Relaxed structures: I41/a BaMoO4(101) on I41/amd TiO2(101)

1 cell of BaMoO4(101) on 2 of TiO2(101), with [010] along [1-1-1]; the film is strained by +3.0% and −2.4% in the plane and +0.1% along its normal. The learned potential PET-MAD placed the film on the substrate, for up to three pairs of terminations. DFT then relaxed up to 6 Å on each side of the interface, with the rest of the substrate held and the rest of the film rigid, and the same atoms of each slab alone.

The interface (8 Ba, 8 Mo, 80 O and 24 Ti atoms), relaxed in r2SCAN+rVV10:
120
Lattice="1.8927 5.1208 0 -7.5706 0 0 0 0 53.76" pbc="T T F"
O -3.79 0.949 6.586
O -0.004 0.949 6.586
O -5.68 3.062 7.219
O -1.895 3.062 7.219
Ti -3.789 2.561 7.441
Ti -0.004 2.561 7.441
O -3.788 4.516 7.991
O -0.003 4.516 7.991
Ti -5.687 4.893 8.009
Ti -1.901 4.893 8.009
O -3.787 1.625 8.95
O -0.002 1.625 8.95
O -5.679 4.502 10.048
O -1.894 4.502 10.048
Ti -3.781 1.137 10.845
Ti 0.004 1.137 10.845
O -5.678 1.54 10.971
O -1.893 1.54 10.971
O -3.785 3.019 11.526
O 0 3.019 11.526
Ti -5.678 3.386 11.672
Ti -1.893 3.386 11.672
O -3.785 0.108 12.406
O 0 0.108 12.406
O -5.678 3.053 13.577
O -1.893 3.053 13.577
Ti -5.678 4.897 14.31
Ti -1.893 4.897 14.31
O -5.678 0.143 14.456
O -1.893 0.143 14.456
O -3.785 1.62 15.043
O 0 1.62 15.043
Ti -5.678 1.986 15.189
Ti -1.893 1.986 15.189
O -5.678 3.83 15.923
O -1.893 3.83 15.923
O -5.678 1.654 17.094
O -1.893 1.654 17.094
Ti -5.678 3.498 17.827
Ti -1.893 3.498 17.827
O -3.785 3.865 17.973
O 0 3.865 17.973
O -3.785 0.221 18.561
O 0 0.221 18.561
Ti -5.678 0.588 18.707
Ti -1.893 0.588 18.707
O -5.678 2.431 19.44
O -1.893 2.431 19.44
O -5.678 0.255 20.611
O -1.893 0.255 20.611
Ti -5.678 2.099 21.345
Ti -1.893 2.099 21.345
O -3.786 2.464 21.475
O 0.002 2.467 21.48
O -5.678 3.936 22.081
O -1.892 3.941 22.055
Ti -3.783 4.318 22.185
Ti 0 4.335 22.204
O -5.674 1.005 22.945
O -1.891 1.016 22.962
O -3.756 3.936 24.097
O -0.035 3.935 24.107
Ti -5.668 0.701 24.887
Ti -1.899 0.693 24.953
O -3.773 1.118 24.999
O -0.008 1.07 25.025
O -5.679 2.576 25.538
Ti -3.817 3.011 25.684
Ti 0.029 2.979 25.679
O -1.896 2.53 25.885
O -3.692 4.733 26.409
O -0.078 4.693 26.415
O -4.221 2.509 27.815
O 0.402 2.504 27.814
Ba -1.873 4.142 28.294
Mo -5.702 2.284 28.808
O -1.812 0.603 29.192
O -5.614 0.63 29.408
O -5.752 3.291 30.247
O -2.507 2.921 30.583
Mo -2.012 1.233 30.79
O -3.218 0.229 31.63
O -0.47 1.156 31.681
Ba -3.948 4.746 31.882
Ba -0.046 3.361 33.153
O -2.668 2.741 33.424
O -5.359 1.824 33.648
O -5.499 4.746 34.147
Mo -3.778 1.82 34.449
O -3.224 0.149 34.662
O -0.427 2.063 35.537
Mo 0.121 0.39 35.748
O -3.837 2.583 36.051
O -5.87 0.386 36.55
O 0.903 4.592 36.775
Ba -1.718 3.971 37.043
Ba -5.447 2.523 38.267
O -0.497 1.902 38.538
O -3.189 0.985 38.761
O -3.329 3.908 39.261
Mo -1.608 0.981 39.563
O 0.839 4.431 39.775
O -5.827 1.225 40.65
Mo -3.387 4.672 40.862
O -1.667 1.745 41.164
O -1.807 4.668 41.664
O -4.498 3.754 41.888
Ba 0.452 3.132 42.157
Ba -3.216 1.675 43.388
O -5.887 1.201 43.709
O -0.98 0.154 43.893
O -1.224 3.141 44.505
Mo -6.955 0.162 44.666
O -4.475 3.608 44.768
O -3.591 0.549 45.848
Mo -1.249 3.952 46.093
O -6.932 0.747 46.321
O 0.333 3.817 46.845
Ba -4.998 2.466 47.009
O -2.472 3.272 47.158

The strained slab of I41/a BaMoO4(101) alone (8 Ba, 8 Mo and 32 O atoms), relaxed in r2SCAN+rVV10:
48
Lattice="1.8927 5.1208 0 -7.5706 0 0 0 0 33.6" pbc="T T F"
O -4.713 3.223 7.303
Ba -2.186 4.026 7.457
O 0.054 2.67 7.621
O -2.136 0.606 8.149
Mo -5.933 2.539 8.373
O -5.481 0.823 8.621
O -2.714 2.878 9.684
Mo -2.122 1.205 9.798
O -5.956 3.352 9.957
O -0.523 1.216 10.564
O -3.195 0.173 10.758
Ba -3.965 4.814 11.074
Ba -0.063 3.358 12.298
O -2.684 2.737 12.57
O -5.375 1.82 12.793
O -5.515 4.743 13.292
Mo -3.795 1.817 13.594
O -3.24 0.146 13.807
O -0.443 2.06 14.682
Mo 0.105 0.387 14.893
O -3.853 2.58 15.196
O -5.886 0.382 15.696
O 0.886 4.589 15.92
Ba -1.735 3.968 16.188
Ba -5.463 2.519 17.412
O -0.514 1.898 17.683
O -3.205 0.982 17.906
O -3.345 3.904 18.406
Mo -1.624 0.978 18.708
O 0.823 4.428 18.92
O -5.843 1.221 19.795
Mo -3.403 4.669 20.007
O -1.683 1.741 20.309
O -1.823 4.664 20.809
O -4.514 3.75 21.034
Ba 0.436 3.129 21.302
Ba -3.233 1.672 22.533
O -5.903 1.198 22.854
O -0.996 0.15 23.038
O -1.24 3.138 23.65
Mo -6.971 0.158 23.811
O -4.491 3.604 23.914
O -3.607 0.545 24.993
Mo -1.265 3.949 25.238
O -6.948 0.743 25.466
O 0.317 3.813 25.99
Ba -5.015 2.462 26.155
O -2.488 3.268 26.303
